Relaxed structures from a DFT study of Ni at the Σ7 (21-30)[0001] symmetric tilt grain boundary in hcp Ru

They can include metastable forms and reference structures, such as a clean host or a free molecule. Learned potentials proposed many of the starting structures, and made any amorphous part.

A periodic cell (NiRu107), relaxed in r2SCAN with the first 16 atoms held:
108
Lattice="4.2623 7.1544 0 -4.2623 7.1544 0 0 0 24.4834" pbc="T T T"
Ru 1.066 2.713 0.559
Ru -1.065 4.311 0.594
Ru 1.066 9.867 0.559
Ru -1.065 11.465 0.594
Ru -3.196 7.284 0.99
Ru 1.066 7.285 0.99
Ru -1.065 8.839 1.774
Ru 3.197 8.84 1.774
Ru 1.066 2.329 22.514
Ru 1.066 9.484 22.514
Ru -1.065 6.449 23.426
Ru 3.197 6.448 23.426
Ru 1.066 4.989 23.677
Ru 1.066 12.144 23.677
Ru -1.065 8.812 23.876
Ru 3.197 8.812 23.876
Ru 1.066 4.814 2.069
Ru 1.066 11.969 2.069
Ru -1.065 6.302 2.339
Ru 3.197 6.301 2.34
Ru 1.066 2.236 3.13
Ru 1.066 9.39 3.13
Ru -1.065 3.785 3.302
Ru -1.065 10.939 3.302
Ru -3.196 6.848 3.833
Ru 1.066 6.848 3.833
Ru -1.065 8.365 4.289
Ru 3.198 8.365 4.288
Ru 1.066 4.296 4.774
Ru 1.066 11.45 4.774
Ru -1.065 5.837 5.034
Ru 3.198 5.837 5.034
Ru -3.196 8.882 5.741
Ru 1.066 8.882 5.74
Ru -1.065 3.263 5.987
Ru -1.065 10.417 5.987
Ru -3.197 6.348 6.518
Ru 1.065 6.348 6.518
Ru -1.065 7.871 6.927
Ru 3.197 7.871 6.923
Ru 1.067 3.793 7.444
Ru 1.065 10.948 7.444
Ru -1.065 5.325 7.671
Ru -1.065 12.479 7.673
Ru -3.195 8.401 8.403
Ru 1.064 8.402 8.403
Ru -1.065 2.775 8.672
Ru -1.065 9.933 8.676
Ru -3.195 5.839 9.106
Ru 1.066 5.84 9.106
Ru -1.065 7.358 9.563
Ru 3.197 7.36 9.553
Ru 1.071 3.268 10.152
Ru 1.062 10.423 10.152
Ru -1.065 4.82 10.274
Ru -1.066 11.989 10.284
Ru -3.197 7.872 11.189
Ru 1.067 7.872 11.189
Ru -1.065 2.211 11.397
Ru -1.065 9.358 11.436
Ru -3.195 5.517 11.634
Ru 1.063 5.516 11.634
Ru 1.056 2.856 12.832
Ru -1.066 4.448 12.807
Ru 1.076 10.01 12.832
Ru -1.065 11.645 12.816
Ru -1.066 7.037 13.208
Ni 3.197 7.045 13.262
Ru -3.186 5.496 14.021
Ru 1.056 5.497 14.02
Ru -1.065 2.32 14.309
Ru -1.065 9.509 14.301
Ru -3.19 7.996 14.571
Ru 1.058 7.996 14.572
Ru -1.065 4.918 15.369
Ru -1.065 12.087 15.375
Ru 1.063 3.378 15.541
Ru 1.068 10.533 15.542
Ru -1.065 7.47 16.069
Ru 3.197 7.458 16.105
Ru -3.19 5.948 16.536
Ru 1.06 5.947 16.536
Ru -1.065 2.866 17.015
Ru -1.065 10.031 17.006
Ru -3.192 8.484 17.271
Ru 1.063 8.484 17.271
Ru -1.065 5.433 17.986
Ru 3.197 5.432 17.991
Ru 1.065 3.899 18.231
Ru 1.068 11.053 18.231
Ru 3.197 7.967 18.746
Ru -1.066 7.968 18.755
Ru -3.194 6.444 19.167
Ru 1.064 6.444 19.168
Ru -1.065 3.369 19.687
Ru -1.066 10.522 19.688
Ru 1.066 1.836 19.91
Ru 1.067 8.99 19.91
Ru -1.065 5.915 20.643
Ru 3.197 5.915 20.644
Ru 1.066 4.387 20.917
Ru 1.066 11.541 20.917
Ru -1.065 8.477 21.347
Ru 3.198 8.475 21.348
Ru -3.197 6.96 21.797
Ru 1.066 6.96 21.797
Ru -1.065 3.903 22.401
Ru -1.065 11.057 22.401

A slab (NiRu107, net moment 4.5 μB), relaxed in r2SCAN with the first 16 atoms held:
108
Lattice="4.2623 7.1544 0 -4.2623 7.1544 0 0 0 36.46" pbc="T T F"
Ru 1.067 2.347 16.278
Ru 1.067 9.502 16.278
Ru -1.064 6.462 17.182
Ru 3.198 6.462 17.182
Ru 1.067 4.999 17.436
Ru 1.067 12.153 17.436
Ru -1.064 8.826 17.639
Ru 3.198 8.826 17.639
Ru 1.067 2.718 18.807
Ru -1.064 4.32 18.838
Ru 1.067 9.873 18.807
Ru -1.064 11.473 18.838
Ru -3.195 7.293 19.244
Ru 1.067 7.293 19.244
Ru -1.064 8.841 20.022
Ru 3.198 8.842 20.022
Ru -1.051 4.419 6.527
Ru -1.077 11.573 6.527
Ru 1.067 10.026 6.761
Ni 1.067 2.954 6.89
Ru -1.074 6.926 7.329
Ru 3.208 6.926 7.329
Ru -3.195 5.432 7.574
Ru 1.067 5.455 7.597
Ru -1.063 2.341 8.132
Ru -1.065 9.496 8.132
Ru -3.195 8.02 8.425
Ru 1.067 7.992 8.424
Ru -1.067 4.937 9.039
Ru -1.061 12.091 9.039
Ru 1.067 3.419 9.333
Ru 1.067 10.557 9.307
Ru -1.065 7.467 9.898
Ru 3.199 7.467 9.898
Ru -3.195 5.957 10.214
Ru 1.067 5.955 10.223
Ru -1.069 2.872 10.797
Ru -1.06 10.026 10.797
Ru -3.195 8.494 11.061
Ru 1.067 8.493 11.066
Ru -1.066 5.44 11.722
Ru 3.2 5.44 11.722
Ru 1.067 3.905 11.98
Ru 1.067 11.061 11.989
Ru -1.065 7.977 12.54
Ru 3.199 7.977 12.54
Ru -3.195 6.454 12.913
Ru 1.067 6.453 12.914
Ru -1.063 3.386 13.448
Ru -1.065 10.54 13.448
Ru 1.067 1.853 13.683
Ru 1.067 9.007 13.683
Ru -1.064 5.928 14.392
Ru 3.197 5.928 14.392
Ru 1.067 4.404 14.686
Ru 1.067 11.558 14.684
Ru -1.064 8.488 15.117
Ru 3.198 8.489 15.117
Ru -3.195 6.971 15.552
Ru 1.067 6.971 15.553
Ru -1.065 3.915 16.168
Ru -1.064 11.069 16.168
Ru 1.067 4.814 20.317
Ru 1.067 11.969 20.316
Ru -1.064 6.302 20.596
Ru 3.198 6.302 20.596
Ru 1.067 2.237 21.374
Ru 1.067 9.391 21.374
Ru -1.064 3.785 21.547
Ru -1.064 10.94 21.547
Ru -3.195 6.846 22.091
Ru 1.067 6.846 22.091
Ru -1.064 8.363 22.531
Ru 3.198 8.363 22.531
Ru 1.067 4.297 23.026
Ru 1.067 11.451 23.026
Ru -1.064 5.836 23.305
Ru 3.198 5.836 23.305
Ru -3.195 8.878 23.977
Ru 1.067 8.878 23.977
Ru -1.064 3.267 24.227
Ru -1.064 10.421 24.228
Ru -3.195 6.339 24.78
Ru 1.067 6.339 24.78
Ru -1.064 7.861 25.15
Ru 3.198 7.861 25.15
Ru 1.067 3.785 25.695
Ru 1.067 10.939 25.695
Ru -1.064 5.31 25.962
Ru -1.064 12.464 25.962
Ru -3.195 8.41 26.614
Ru 1.067 8.41 26.614
Ru -1.064 2.786 26.909
Ru -1.064 9.94 26.909
Ru -3.195 5.827 27.438
Ru 1.067 5.827 27.438
Ru -1.064 7.341 27.795
Ru 3.198 7.341 27.794
Ru 1.067 3.288 28.351
Ru 1.067 10.442 28.351
Ru -1.064 4.814 28.643
Ru -1.064 11.969 28.643
Ru -3.195 7.732 29.194
Ru 1.067 7.733 29.194
Ru -1.064 2.22 29.443
Ru -1.064 9.375 29.444
Ru -3.195 5.502 29.959
Ru 1.067 5.502 29.959

A slab (NiRu107, net moment 6.9 μB), relaxed in r2SCAN with the first 16 atoms held:
108
Lattice="4.2623 7.1544 0 -4.2623 7.1544 0 0 0 36.46" pbc="T T F"
Ru 1.067 2.347 16.278
Ru 1.067 9.502 16.278
Ru -1.064 6.462 17.182
Ru 3.198 6.462 17.182
Ru 1.067 4.999 17.436
Ru 1.067 12.153 17.436
Ru -1.064 8.826 17.639
Ru 3.198 8.826 17.639
Ru 1.067 2.718 18.807
Ru -1.064 4.32 18.838
Ru 1.067 9.873 18.807
Ru -1.064 11.473 18.838
Ru -3.195 7.293 19.244
Ru 1.067 7.293 19.244
Ru -1.064 8.841 20.022
Ru 3.198 8.842 20.022
Ru -1.064 4.442 6.503
Ru -1.064 11.597 6.503
Ru 1.067 2.882 6.756
Ru 1.067 10.036 6.756
Ru -1.064 6.93 7.322
Ru 3.198 6.93 7.322
Ru -3.196 5.443 7.58
Ru 1.067 5.443 7.58
Ru -1.064 2.341 8.142
Ru -1.064 9.495 8.142
Ru -3.196 8.003 8.432
Ru 1.067 8.003 8.432
Ru -1.064 4.934 9.027
Ru -1.064 12.088 9.027
Ru 1.067 3.41 9.303
Ru 1.067 10.565 9.303
Ru -1.064 7.469 9.898
Ru 3.198 7.469 9.898
Ru -3.196 5.951 10.221
Ru 1.067 5.951 10.221
Ru -1.064 2.875 10.798
Ru -1.064 10.03 10.798
Ru -3.196 8.494 11.065
Ru 1.067 8.494 11.066
Ru -1.064 5.438 11.723
Ru 3.198 5.438 11.723
Ru 1.067 3.908 11.99
Ru 1.067 11.062 11.99
Ru -1.064 7.978 12.537
Ru 3.198 7.978 12.537
Ru -3.195 6.455 12.91
Ru 1.067 6.455 12.91
Ru -1.064 3.386 13.449
Ru -1.064 10.541 13.449
Ru 1.067 1.853 13.683
Ru 1.067 9.008 13.683
Ru -1.064 5.928 14.39
Ru 3.198 5.928 14.39
Ru 1.067 4.403 14.683
Ru 1.067 11.557 14.683
Ru -1.064 8.488 15.116
Ru 3.198 8.488 15.116
Ru -3.195 6.971 15.552
Ru 1.067 6.971 15.552
Ru -1.064 3.916 16.167
Ru -1.064 11.07 16.167
Ru 1.067 4.814 20.317
Ru 1.067 11.969 20.315
Ru -1.064 6.302 20.596
Ru 3.198 6.302 20.596
Ru 1.067 2.236 21.374
Ru 1.067 9.392 21.374
Ru -1.065 3.786 21.546
Ru -1.064 10.94 21.546
Ru -3.195 6.846 22.091
Ru 1.067 6.847 22.087
Ru -1.063 8.363 22.531
Ru 3.197 8.363 22.531
Ru 1.067 4.296 23.025
Ru 1.067 11.45 23.026
Ru -1.061 5.835 23.305
Ru 3.195 5.835 23.305
Ru -3.195 8.88 23.975
Ru 1.067 8.877 23.976
Ru -1.064 3.266 24.223
Ru -1.064 10.42 24.223
Ru -3.195 6.337 24.78
Ru 1.067 6.333 24.795
Ru -1.065 7.858 25.148
Ru 3.199 7.858 25.148
Ru 1.067 3.784 25.695
Ru 1.067 10.94 25.691
Ru -1.066 5.31 25.967
Ru -1.062 12.464 25.967
Ru -3.195 8.411 26.615
Ru 1.067 8.398 26.623
Ru -1.065 2.779 26.906
Ru -1.063 9.933 26.906
Ru -3.195 5.836 27.437
Ru 1.067 5.834 27.439
Ru -1.065 7.342 27.786
Ru 3.2 7.342 27.786
Ru 1.067 3.303 28.344
Ru 1.067 10.421 28.359
Ru -1.09 4.799 28.624
Ru -1.038 11.953 28.624
Ru -3.195 7.738 29.204
Ru 1.067 7.791 29.188
Ru -1.035 2.235 29.435
Ru -1.093 9.389 29.435
Ni 1.067 5.439 29.861
Ru -3.196 5.484 29.958

A slab (NiRu107, net moment 4.6 μB), relaxed in r2SCAN with the first 16 atoms held:
108
Lattice="4.2623 7.1544 0 -4.2623 7.1544 0 0 0 36.46" pbc="T T F"
Ru 1.067 2.347 16.278
Ru 1.067 9.502 16.278
Ru -1.064 6.462 17.182
Ru 3.198 6.462 17.182
Ru 1.067 4.999 17.436
Ru 1.067 12.153 17.436
Ru -1.064 8.826 17.639
Ru 3.198 8.826 17.639
Ru 1.067 2.718 18.807
Ru -1.064 4.32 18.838
Ru 1.067 9.873 18.807
Ru -1.064 11.473 18.838
Ru -3.195 7.293 19.244
Ru 1.067 7.293 19.244
Ru -1.064 8.841 20.022
Ru 3.198 8.842 20.022
Ru -1.064 4.443 6.503
Ru -1.064 11.597 6.503
Ru 1.067 2.882 6.757
Ru 1.067 10.037 6.757
Ru -1.064 6.93 7.322
Ru 3.198 6.93 7.322
Ru -3.195 5.443 7.581
Ru 1.067 5.443 7.581
Ru -1.064 2.341 8.142
Ru -1.064 9.495 8.142
Ru -3.195 8.003 8.432
Ru 1.067 8.004 8.432
Ru -1.064 4.934 9.027
Ru -1.064 12.088 9.027
Ru 1.067 3.41 9.303
Ru 1.067 10.565 9.303
Ru -1.064 7.469 9.898
Ru 3.198 7.469 9.898
Ru -3.195 5.951 10.221
Ru 1.067 5.951 10.221
Ru -1.064 2.875 10.799
Ru -1.064 10.03 10.799
Ru -3.195 8.494 11.066
Ru 1.067 8.494 11.066
Ru -1.064 5.438 11.723
Ru 3.198 5.438 11.723
Ru 1.067 3.908 11.99
Ru 1.067 11.062 11.99
Ru -1.064 7.978 12.538
Ru 3.198 7.978 12.538
Ru -3.195 6.455 12.91
Ru 1.067 6.455 12.91
Ru -1.064 3.386 13.449
Ru -1.064 10.541 13.449
Ru 1.067 1.854 13.683
Ru 1.067 9.008 13.683
Ru -1.064 5.928 14.391
Ru 3.198 5.928 14.39
Ru 1.067 4.403 14.683
Ru 1.067 11.557 14.683
Ru -1.064 8.488 15.116
Ru 3.198 8.488 15.116
Ru -3.195 6.971 15.552
Ru 1.067 6.971 15.552
Ru -1.064 3.916 16.168
Ru -1.064 11.07 16.168
Ru 1.067 4.815 20.317
Ru 1.067 11.969 20.317
Ru -1.064 6.302 20.597
Ru 3.198 6.301 20.597
Ru 1.067 2.236 21.374
Ru 1.067 9.391 21.374
Ru -1.064 3.785 21.546
Ru -1.064 10.939 21.545
Ru -3.195 6.845 22.092
Ru 1.067 6.845 22.092
Ru -1.064 8.364 22.53
Ru 3.198 8.362 22.531
Ru 1.067 4.295 23.028
Ru 1.066 11.449 23.028
Ru -1.064 5.834 23.303
Ru 3.198 5.834 23.302
Ru -3.197 8.877 23.977
Ru 1.068 8.877 23.977
Ru -1.064 3.265 24.229
Ru -1.064 10.417 24.24
Ru -3.197 6.337 24.776
Ru 1.068 6.338 24.776
Ru -1.064 7.858 25.148
Ru 3.198 7.86 25.151
Ru 1.063 3.784 25.699
Ru 1.07 10.939 25.699
Ru -1.064 5.313 25.97
Ru -1.064 12.462 25.963
Ru -3.196 8.408 26.609
Ru 1.067 8.408 26.609
Ru -1.064 2.787 26.911
Ru -1.064 9.942 26.883
Ru -3.189 5.828 27.437
Ru 1.061 5.828 27.437
Ru -1.064 7.338 27.783
Ru 3.198 7.328 27.797
Ru 1.069 3.276 28.358
Ru 1.065 10.43 28.359
Ru -1.064 4.807 28.649
Ru -1.064 11.955 28.637
Ru -3.207 7.735 29.177
Ru 1.079 7.735 29.177
Ni -1.064 9.347 29.299
Ru -1.064 2.214 29.44
Ru -3.207 5.504 29.948
Ru 1.078 5.504 29.948

A slab (NiRu108, net moment 5.5 μB), relaxed in r2SCAN with the first 16 atoms held:
109
Lattice="4.2623 7.1544 0 -4.2623 7.1544 0 0 0 36.46" pbc="T T F"
Ru 1.067 2.347 16.278
Ru 1.067 9.502 16.278
Ru -1.064 6.462 17.182
Ru 3.198 6.462 17.182
Ru 1.067 4.999 17.436
Ru 1.067 12.153 17.436
Ru -1.064 8.826 17.639
Ru 3.198 8.826 17.639
Ru 1.067 2.718 18.807
Ru -1.064 4.32 18.838
Ru 1.067 9.873 18.807
Ru -1.064 11.473 18.838
Ru -3.195 7.293 19.244
Ru 1.067 7.293 19.244
Ru -1.064 8.841 20.022
Ru 3.198 8.842 20.022
Ni -1.064 8.965 5.833
Ru -1.064 4.438 6.506
Ru -1.064 11.572 6.493
Ru 1.098 2.883 6.742
Ru 1.036 10.037 6.742
Ru 3.198 6.919 7.316
Ru -1.064 6.951 7.253
Ru -3.187 5.445 7.572
Ru 1.058 5.445 7.572
Ru -1.064 2.342 8.133
Ru -1.064 9.517 8.207
Ru -3.193 8.007 8.429
Ru 1.065 8.007 8.429
Ru -1.064 4.92 9.036
Ru -1.064 12.088 9.03
Ru 1.06 3.412 9.312
Ru 1.074 10.566 9.312
Ru -1.064 7.46 9.896
Ru 3.198 7.467 9.889
Ru -3.191 5.949 10.216
Ru 1.063 5.949 10.216
Ru -1.064 2.878 10.795
Ru -1.064 10.036 10.809
Ru -3.197 8.492 11.06
Ru 1.068 8.492 11.06
Ru -1.064 5.439 11.725
Ru 3.198 5.439 11.72
Ru 1.068 3.909 11.993
Ru 1.066 11.063 11.993
Ru -1.064 7.976 12.532
Ru 3.198 7.981 12.534
Ru -3.197 6.455 12.909
Ru 1.069 6.455 12.909
Ru -1.064 3.385 13.45
Ru -1.064 10.543 13.462
Ru 1.068 1.853 13.683
Ru 1.066 9.007 13.683
Ru -1.064 5.928 14.389
Ru 3.198 5.928 14.391
Ru 1.066 4.404 14.684
Ru 1.068 11.558 14.684
Ru -1.064 8.486 15.117
Ru 3.198 8.489 15.115
Ru -3.196 6.97 15.551
Ru 1.067 6.97 15.551
Ru -1.064 3.916 16.166
Ru -1.064 11.071 16.165
Ru 1.067 4.814 20.316
Ru 1.067 11.969 20.316
Ru -1.064 6.302 20.596
Ru 3.198 6.302 20.596
Ru 1.067 2.236 21.374
Ru 1.067 9.39 21.374
Ru -1.064 3.785 21.547
Ru -1.064 10.939 21.547
Ru -3.195 6.845 22.091
Ru 1.067 6.845 22.091
Ru -1.064 8.362 22.531
Ru 3.198 8.362 22.531
Ru 1.067 4.296 23.026
Ru 1.067 11.45 23.026
Ru -1.064 5.835 23.305
Ru 3.198 5.835 23.305
Ru -3.196 8.877 23.977
Ru 1.067 8.877 23.977
Ru -1.064 3.266 24.227
Ru -1.064 10.42 24.227
Ru -3.196 6.339 24.78
Ru 1.067 6.338 24.78
Ru -1.064 7.86 25.15
Ru 3.198 7.86 25.15
Ru 1.067 3.784 25.695
Ru 1.067 10.938 25.695
Ru -1.064 5.309 25.962
Ru -1.064 12.463 25.961
Ru -3.195 8.409 26.614
Ru 1.067 8.409 26.614
Ru -1.064 2.785 26.909
Ru -1.064 9.939 26.909
Ru -3.195 5.826 27.438
Ru 1.067 5.826 27.438
Ru -1.064 7.34 27.795
Ru 3.198 7.34 27.794
Ru 1.067 3.287 28.351
Ru 1.067 10.441 28.351
Ru -1.064 4.813 28.642
Ru -1.064 11.968 28.643
Ru -3.196 7.732 29.194
Ru 1.067 7.732 29.194
Ru -1.064 2.219 29.443
Ru -1.064 9.374 29.444
Ru -3.194 5.501 29.959
Ru 1.066 5.501 29.959

A slab (NiRu108, net moment 5.7 μB), relaxed in r2SCAN with the first 16 atoms held:
109
Lattice="4.2623 7.1544 0 -4.2623 7.1544 0 0 0 36.46" pbc="T T F"
Ru 1.067 2.347 16.278
Ru 1.067 9.502 16.278
Ru -1.064 6.462 17.182
Ru 3.198 6.462 17.182
Ru 1.067 4.999 17.436
Ru 1.067 12.153 17.436
Ru -1.064 8.826 17.639
Ru 3.198 8.826 17.639
Ru 1.067 2.718 18.807
Ru -1.064 4.32 18.838
Ru 1.067 9.873 18.807
Ru -1.064 11.473 18.838
Ru -3.195 7.293 19.244
Ru 1.067 7.293 19.244
Ru -1.064 8.841 20.022
Ru 3.198 8.842 20.022
Ni -3.195 7.568 6.051
Ru -1.021 4.422 6.493
Ru -1.107 11.577 6.493
Ru 1.067 2.801 6.721
Ru 1.067 10.045 6.759
Ru -1.085 6.938 7.304
Ru 3.219 6.938 7.304
Ru -3.195 5.414 7.555
Ru 1.067 5.478 7.583
Ru -1.059 2.346 8.145
Ru -1.069 9.5 8.145
Ru 1.067 8.008 8.424
Ru -3.195 8.005 8.468
Ru -1.062 4.934 9.016
Ru -1.066 12.088 9.016
Ru 1.067 3.416 9.305
Ru 1.067 10.559 9.305
Ru -1.06 7.467 9.904
Ru 3.194 7.468 9.904
Ru -3.195 5.947 10.223
Ru 1.067 5.946 10.216
Ru -1.065 2.874 10.794
Ru -1.064 10.028 10.794
Ru -3.195 8.49 11.074
Ru 1.067 8.493 11.068
Ru -1.064 5.437 11.72
Ru 3.198 5.437 11.72
Ru 1.067 3.906 11.984
Ru 1.067 11.061 11.988
Ru -1.064 7.979 12.538
Ru 3.198 7.979 12.538
Ru -3.195 6.455 12.906
Ru 1.067 6.454 12.909
Ru -1.064 3.387 13.451
Ru -1.064 10.541 13.451
Ru 1.067 1.857 13.692
Ru 1.067 9.007 13.683
Ru -1.065 5.927 14.388
Ru 3.199 5.927 14.388
Ru 1.067 4.403 14.684
Ru 1.067 11.557 14.683
Ru -1.064 8.486 15.117
Ru 3.198 8.486 15.117
Ru -3.195 6.97 15.552
Ru 1.067 6.97 15.552
Ru -1.065 3.915 16.166
Ru -1.064 11.07 16.166
Ru 1.067 4.814 20.316
Ru 1.067 11.969 20.316
Ru -1.064 6.302 20.596
Ru 3.198 6.302 20.596
Ru 1.067 2.236 21.374
Ru 1.067 9.39 21.374
Ru -1.064 3.785 21.547
Ru -1.064 10.939 21.547
Ru -3.195 6.845 22.091
Ru 1.067 6.845 22.092
Ru -1.064 8.362 22.531
Ru 3.198 8.362 22.531
Ru 1.067 4.296 23.027
Ru 1.067 11.45 23.026
Ru -1.064 5.835 23.305
Ru 3.198 5.835 23.305
Ru -3.195 8.877 23.977
Ru 1.067 8.877 23.977
Ru -1.064 3.266 24.227
Ru -1.064 10.42 24.227
Ru -3.196 6.338 24.78
Ru 1.067 6.338 24.78
Ru -1.064 7.86 25.15
Ru 3.198 7.86 25.15
Ru 1.067 3.783 25.695
Ru 1.067 10.938 25.695
Ru -1.064 5.309 25.962
Ru -1.064 12.463 25.962
Ru -3.195 8.409 26.614
Ru 1.067 8.409 26.614
Ru -1.064 2.785 26.909
Ru -1.064 9.939 26.909
Ru -3.196 5.826 27.438
Ru 1.067 5.826 27.438
Ru -1.064 7.34 27.795
Ru 3.198 7.34 27.795
Ru 1.067 3.287 28.351
Ru 1.067 10.441 28.351
Ru -1.064 4.813 28.643
Ru -1.064 11.967 28.643
Ru -3.195 7.731 29.194
Ru 1.067 7.731 29.194
Ru -1.064 2.219 29.444
Ru -1.064 9.374 29.444
Ru -3.195 5.501 29.959
Ru 1.067 5.501 29.959

A slab (NiRu107, net moment 4.5 μB), relaxed in r2SCAN with the first 16 atoms held:
108
Lattice="4.2623 7.1544 0 -4.2623 7.1544 0 0 0 36.46" pbc="T T F"
Ru 1.067 2.347 16.278
Ru 1.067 9.502 16.278
Ru -1.064 6.462 17.182
Ru 3.198 6.462 17.182
Ru 1.067 4.999 17.436
Ru 1.067 12.153 17.436
Ru -1.064 8.826 17.639
Ru 3.198 8.826 17.639
Ru 1.067 2.718 18.807
Ru -1.064 4.32 18.838
Ru 1.067 9.873 18.807
Ru -1.064 11.473 18.838
Ru -3.195 7.293 19.244
Ru 1.067 7.293 19.244
Ru -1.064 8.841 20.022
Ru 3.198 8.842 20.022
Ru -1.064 4.459 6.504
Ni -1.064 11.572 6.657
Ru 1.073 2.914 6.766
Ru 1.061 10.068 6.766
Ru -1.064 6.938 7.325
Ru 3.198 6.894 7.333
Ru -3.203 5.434 7.576
Ru 1.074 5.434 7.576
Ru -1.064 2.331 8.127
Ru -1.064 9.494 8.161
Ru -3.191 8.013 8.431
Ru 1.063 8.013 8.431
Ru -1.064 4.939 9.026
Ru -1.064 12.078 9.063
Ru 1.06 3.407 9.311
Ru 1.074 10.561 9.311
Ru -1.064 7.475 9.894
Ru 3.198 7.471 9.889
Ru -3.191 5.954 10.216
Ru 1.063 5.954 10.216
Ru -1.064 2.876 10.799
Ru -1.064 10.025 10.801
Ru -3.199 8.493 11.067
Ru 1.07 8.493 11.067
Ru -1.064 5.438 11.722
Ru 3.198 5.439 11.709
Ru 1.066 3.909 11.99
Ru 1.068 11.063 11.99
Ru -1.064 7.977 12.542
Ru 3.198 7.978 12.54
Ru -3.198 6.454 12.909
Ru 1.07 6.454 12.909
Ru -1.064 3.387 13.447
Ru -1.064 10.543 13.451
Ru 1.068 1.854 13.682
Ru 1.066 9.008 13.682
Ru -1.064 5.93 14.391
Ru 3.198 5.929 14.395
Ru 1.067 4.404 14.684
Ru 1.067 11.558 14.684
Ru -1.064 8.489 15.116
Ru 3.198 8.491 15.115
Ru -3.195 6.972 15.551
Ru 1.067 6.972 15.551
Ru -1.064 3.916 16.168
Ru -1.064 11.07 16.168
Ru 1.067 4.814 20.317
Ru 1.067 11.969 20.317
Ru -1.064 6.302 20.596
Ru 3.198 6.302 20.596
Ru 1.067 2.236 21.374
Ru 1.067 9.391 21.374
Ru -1.064 3.785 21.547
Ru -1.064 10.939 21.547
Ru -3.195 6.845 22.091
Ru 1.067 6.845 22.091
Ru -1.064 8.363 22.531
Ru 3.198 8.363 22.531
Ru 1.067 4.296 23.026
Ru 1.067 11.451 23.026
Ru -1.064 5.835 23.305
Ru 3.198 5.835 23.305
Ru -3.195 8.877 23.977
Ru 1.067 8.877 23.977
Ru -1.064 3.266 24.227
Ru -1.064 10.42 24.227
Ru -3.196 6.339 24.78
Ru 1.067 6.339 24.78
Ru -1.064 7.86 25.15
Ru 3.198 7.861 25.15
Ru 1.067 3.784 25.695
Ru 1.067 10.938 25.695
Ru -1.064 5.31 25.962
Ru -1.064 12.464 25.962
Ru -3.195 8.41 26.614
Ru 1.067 8.41 26.614
Ru -1.064 2.785 26.909
Ru -1.064 9.939 26.909
Ru -3.195 5.826 27.438
Ru 1.067 5.826 27.438
Ru -1.064 7.34 27.794
Ru 3.198 7.34 27.794
Ru 1.067 3.287 28.351
Ru 1.067 10.442 28.351
Ru -1.064 4.813 28.643
Ru -1.064 11.968 28.643
Ru -3.195 7.732 29.194
Ru 1.067 7.732 29.194
Ru -1.064 2.22 29.444
Ru -1.064 9.374 29.444
Ru -3.195 5.501 29.959
Ru 1.067 5.501 29.959
